Relaxed surfaces of RbY3C5N10 (P21/m)

Miller indices refer to the conventional cell with roughly a = 26.0 Å, b = 3.9 Å, c = 5.3 Å, beta = 88.5°. A slab's termination, or an adsorbate's site, needn't be the most stable one. Unless it was free, the lattice is the bulk crystal's, which may come from another functional.

A (100) slab with H2O added as an adsorbate (20 C, 2 H, 40 N, 1 O, 4 Rb and 12 Y atoms), relaxed in r2SCAN with the first 66 atoms held:
79
Lattice="3.8319 5.2394 0 -3.8319 5.2394 0 0 0 40.0017" pbc="T T F"
Rb -0.958 4.34 6.754
Rb 2.874 4.34 6.754
N -2.874 6.005 7.911
N 0.958 6.005 7.911
C 0.958 1.966 8.171
C 0.958 7.206 8.171
N 0.958 3.163 8.422
N 0.958 8.403 8.422
Y -2.874 4.808 10.065
Y 0.958 4.808 10.065
N -0.958 6.311 10.345
N 2.874 6.311 10.345
C -0.958 2.26 10.568
C -0.958 7.499 10.568
N -0.958 3.472 10.841
N -0.958 8.712 10.841
N -2.874 5.061 12.544
N 0.958 5.061 12.544
C -2.874 6.277 12.8
C 0.958 6.277 12.8
N 0.958 2.228 13.006
N 0.958 7.467 13.006
Y -0.958 3.72 13.318
Y -0.958 8.959 13.318
N -0.958 5.291 15.058
N 2.874 5.291 15.058
C -0.958 6.503 15.221
C 2.874 6.503 15.221
N -0.958 2.476 15.384
N -0.958 7.716 15.384
Y -0.958 4.048 17.124
Y 2.874 4.048 17.124
N -2.874 5.54 17.438
N 0.958 5.54 17.438
C 0.958 1.492 17.641
C 0.958 6.731 17.641
N 0.958 2.708 17.894
N 0.958 7.948 17.894
N -0.958 4.289 19.608
N 2.874 4.289 19.608
C -0.958 5.506 19.861
C 2.874 5.506 19.861
N -0.958 1.458 20.064
N -0.958 6.697 20.064
Y 0.958 2.95 20.378
Y 0.958 8.19 20.378
N -2.874 4.522 22.118
N 0.958 4.522 22.118
C -2.874 5.734 22.281
C 0.958 5.734 22.281
N 0.958 1.707 22.444
N 0.958 6.946 22.444
Y 0.958 3.278 24.184
Y 0.958 8.518 24.184
N -0.958 4.77 24.496
N 2.874 4.77 24.496
C -0.958 5.96 24.702
C 2.874 5.96 24.702
N -0.958 1.937 24.957
N -0.958 7.176 24.957
N 0.958 3.526 26.661
N 0.958 8.765 26.661
C -2.874 4.738 26.934
C 0.958 4.738 26.934
N -2.874 5.927 27.157
N 0.958 5.927 27.157
Y -0.956 2.191 27.44
Y -0.96 7.432 27.441
N -0.997 3.867 29.029
N -0.918 9.105 29.031
C -1.002 5.053 29.308
C 2.92 5.052 29.308
N -1.015 6.244 29.63
N 2.933 6.244 29.629
Rb 0.957 3.079 30.84
Rb 0.96 7.878 30.864
H 0.21 0.467 31.083
H -2.122 5.708 31.08
O -2.871 5.525 31.698

A (100) slab with H2O added as an adsorbate (20 C, 2 H, 40 N, 1 O, 4 Rb and 12 Y atoms), relaxed in r2SCAN with the first 66 atoms held:
79
Lattice="3.8319 5.2394 0 -3.8319 5.2394 0 0 0 40.0017" pbc="T T F"
Rb -0.958 4.34 6.754
Rb 2.874 4.34 6.754
N -2.874 6.005 7.911
N 0.958 6.005 7.911
C 0.958 1.966 8.171
C 0.958 7.206 8.171
N 0.958 3.163 8.422
N 0.958 8.403 8.422
Y -2.874 4.808 10.065
Y 0.958 4.808 10.065
N -0.958 6.311 10.345
N 2.874 6.311 10.345
C -0.958 2.26 10.568
C -0.958 7.499 10.568
N -0.958 3.472 10.841
N -0.958 8.712 10.841
N -2.874 5.061 12.544
N 0.958 5.061 12.544
C -2.874 6.277 12.8
C 0.958 6.277 12.8
N 0.958 2.228 13.006
N 0.958 7.467 13.006
Y -0.958 3.72 13.318
Y -0.958 8.959 13.318
N -0.958 5.291 15.058
N 2.874 5.291 15.058
C -0.958 6.503 15.221
C 2.874 6.503 15.221
N -0.958 2.476 15.384
N -0.958 7.716 15.384
Y -0.958 4.048 17.124
Y 2.874 4.048 17.124
N -2.874 5.54 17.438
N 0.958 5.54 17.438
C 0.958 1.492 17.641
C 0.958 6.731 17.641
N 0.958 2.708 17.894
N 0.958 7.948 17.894
N -0.958 4.289 19.608
N 2.874 4.289 19.608
C -0.958 5.506 19.861
C 2.874 5.506 19.861
N -0.958 1.458 20.064
N -0.958 6.697 20.064
Y 0.958 2.95 20.378
Y 0.958 8.19 20.378
N -2.874 4.522 22.118
N 0.958 4.522 22.118
C -2.874 5.734 22.281
C 0.958 5.734 22.281
N 0.958 1.707 22.444
N 0.958 6.946 22.444
Y 0.958 3.278 24.184
Y 0.958 8.518 24.184
N -0.958 4.77 24.496
N 2.874 4.77 24.496
C -0.958 5.96 24.702
C 2.874 5.96 24.702
N -0.958 1.937 24.957
N -0.958 7.176 24.957
N 0.958 3.526 26.661
N 0.958 8.765 26.661
C -2.874 4.738 26.934
C 0.958 4.738 26.934
N -2.874 5.927 27.157
N 0.958 5.927 27.157
Y -0.957 7.411 27.428
Y -0.958 2.209 27.451
N -0.988 9.09 29.016
N -0.926 3.847 29.092
C -0.919 5.048 29.334
C 2.833 5.029 29.299
N 2.83 6.221 29.631
N -0.918 6.251 29.583
Rb 0.996 2.661 30.829
Rb 0.928 8.084 30.816
H 2.947 5.938 31.244
O 3.134 5.811 32.246
H 2.282 5.624 32.645

A (100) slab with H2O added as an adsorbate (20 C, 2 H, 40 N, 1 O, 4 Rb and 12 Y atoms), relaxed in r2SCAN with the first 66 atoms held:
79
Lattice="3.8319 5.2394 0 -3.8319 5.2394 0 0 0 40.0017" pbc="T T F"
Rb -0.958 4.34 6.754
Rb 2.874 4.34 6.754
N -2.874 6.005 7.911
N 0.958 6.005 7.911
C 0.958 1.966 8.171
C 0.958 7.206 8.171
N 0.958 3.163 8.422
N 0.958 8.403 8.422
Y -2.874 4.808 10.065
Y 0.958 4.808 10.065
N -0.958 6.311 10.345
N 2.874 6.311 10.345
C -0.958 2.26 10.568
C -0.958 7.499 10.568
N -0.958 3.472 10.841
N -0.958 8.712 10.841
N -2.874 5.061 12.544
N 0.958 5.061 12.544
C -2.874 6.277 12.8
C 0.958 6.277 12.8
N 0.958 2.228 13.006
N 0.958 7.467 13.006
Y -0.958 3.72 13.318
Y -0.958 8.959 13.318
N -0.958 5.291 15.058
N 2.874 5.291 15.058
C -0.958 6.503 15.221
C 2.874 6.503 15.221
N -0.958 2.476 15.384
N -0.958 7.716 15.384
Y -0.958 4.048 17.124
Y 2.874 4.048 17.124
N -2.874 5.54 17.438
N 0.958 5.54 17.438
C 0.958 1.492 17.641
C 0.958 6.731 17.641
N 0.958 2.708 17.894
N 0.958 7.948 17.894
N -0.958 4.289 19.608
N 2.874 4.289 19.608
C -0.958 5.506 19.861
C 2.874 5.506 19.861
N -0.958 1.458 20.064
N -0.958 6.697 20.064
Y 0.958 2.95 20.378
Y 0.958 8.19 20.378
N -2.874 4.522 22.118
N 0.958 4.522 22.118
C -2.874 5.734 22.281
C 0.958 5.734 22.281
N 0.958 1.707 22.444
N 0.958 6.946 22.444
Y 0.958 3.278 24.184
Y 0.958 8.518 24.184
N -0.958 4.77 24.496
N 2.874 4.77 24.496
C -0.958 5.96 24.702
C 2.874 5.96 24.702
N -0.958 1.937 24.957
N -0.958 7.176 24.957
N 0.958 3.526 26.661
N 0.958 8.765 26.661
C -2.874 4.738 26.934
C 0.958 4.738 26.934
N -2.874 5.927 27.157
N 0.958 5.927 27.157
Y -0.959 2.171 27.431
Y -0.958 7.449 27.449
N -0.925 3.849 29.025
N -0.992 9.086 29.089
C -0.916 5.028 29.303
C 2.835 5.048 29.332
N -0.913 6.223 29.624
N 2.836 6.25 29.583
Rb 0.929 2.651 30.834
Rb 0.983 8.085 30.821
H -0.917 6.094 31.23
O -1.006 6.133 32.261
H -0.276 5.62 32.613

A (100) slab (20 C, 40 N, 4 Rb and 12 Y atoms), relaxed in r2SCAN with the first 66 atoms held:
76
Lattice="3.8319 5.2394 0 -3.8319 5.2394 0 0 0 40.0017" pbc="T T F"
Rb -0.958 4.34 6.754
Rb 2.874 4.34 6.754
N -2.874 6.005 7.911
N 0.958 6.005 7.911
C 0.958 1.966 8.171
C 0.958 7.206 8.171
N 0.958 3.163 8.422
N 0.958 8.403 8.422
Y -2.874 4.808 10.065
Y 0.958 4.808 10.065
N -0.958 6.311 10.345
N 2.874 6.311 10.345
C -0.958 2.26 10.568
C -0.958 7.499 10.568
N -0.958 3.472 10.841
N -0.958 8.712 10.841
N -2.874 5.061 12.544
N 0.958 5.061 12.544
C -2.874 6.277 12.8
C 0.958 6.277 12.8
N 0.958 2.228 13.006
N 0.958 7.467 13.006
Y -0.958 3.72 13.318
Y -0.958 8.959 13.318
N -0.958 5.291 15.058
N 2.874 5.291 15.058
C -0.958 6.503 15.221
C 2.874 6.503 15.221
N -0.958 2.476 15.384
N -0.958 7.716 15.384
Y -0.958 4.048 17.124
Y 2.874 4.048 17.124
N -2.874 5.54 17.438
N 0.958 5.54 17.438
C 0.958 1.492 17.641
C 0.958 6.731 17.641
N 0.958 2.708 17.894
N 0.958 7.948 17.894
N -0.958 4.289 19.608
N 2.874 4.289 19.608
C -0.958 5.506 19.861
C 2.874 5.506 19.861
N -0.958 1.458 20.064
N -0.958 6.697 20.064
Y 0.958 2.95 20.378
Y 0.958 8.19 20.378
N -2.874 4.522 22.118
N 0.958 4.522 22.118
C -2.874 5.734 22.281
C 0.958 5.734 22.281
N 0.958 1.707 22.444
N 0.958 6.946 22.444
Y 0.958 3.278 24.184
Y 0.958 8.518 24.184
N -0.958 4.77 24.496
N 2.874 4.77 24.496
C -0.958 5.96 24.702
C 2.874 5.96 24.702
N -0.958 1.937 24.957
N -0.958 7.176 24.957
N 0.958 3.526 26.661
N 0.958 8.765 26.661
C -2.874 4.738 26.934
C 0.958 4.738 26.934
N -2.874 5.927 27.157
N 0.958 5.927 27.157
Y -0.959 2.194 27.434
Y -0.957 7.433 27.435
N -0.963 3.842 29.081
N -0.953 9.083 29.08
C -0.962 5.04 29.326
C 2.878 5.042 29.326
N -0.96 6.241 29.582
N 2.876 6.243 29.582
Rb 0.958 2.673 30.743
Rb 0.957 7.901 30.747
